Relaxed point defects in In2PtLi (Fm-3m)

Each is one defect in a periodic cell, named by the atoms that it adds and removes. Nearby atoms may have rearranged, and its site needn't be the most stable one. Unless it was free, the lattice is the bulk crystal's, which may come from another functional.

One interstitial H atom (HIn16Li8Pt8), relaxed in r2SCAN+rVV10 with the lattice free:
33
Lattice="6.4922 -0.0001 -6.5395 -6.5019 -6.5768 -0.01 -6.5115 0 -6.5595" pbc="T T T"
In -4.924 -4.911 -11.485
In -1.622 -1.659 -11.444
Pt -6.503 -3.278 -9.82
Li -3.25 -3.299 -9.823
Pt -3.213 0 -9.809
Li 0.001 0 -9.842
In -8.112 -4.96 -8.173
In -4.858 -4.96 -8.215
In -4.862 -1.631 -8.188
In -1.611 -1.617 -8.163
In 1.644 -1.617 -8.205
In -1.562 -4.785 -8.081
Li -6.375 -3.376 -6.535
Pt -3.303 -3.3 -6.544
Pt 3.199 -3.277 -6.534
Li 0.127 -3.201 -6.525
Li -3.26 0 -6.494
Pt 0.033 0 -6.518
Li 3.282 0 -6.51
Pt 6.469 0 -6.547
In -8.112 -4.894 -4.962
In -1.61 -1.683 -4.952
In -4.852 -4.961 -4.875
In -1.612 -4.918 -4.894
In -4.914 -1.666 -4.936
In 1.649 -1.616 -4.865
Pt -3.302 0 -3.43
Pt -6.494 -3.3 -3.27
Li -3.24 -3.279 -3.273
Li -0.004 0 -3.244
H -1.867 0 -2.641
In -4.852 -4.946 -1.638
In -1.553 -1.792 -1.532
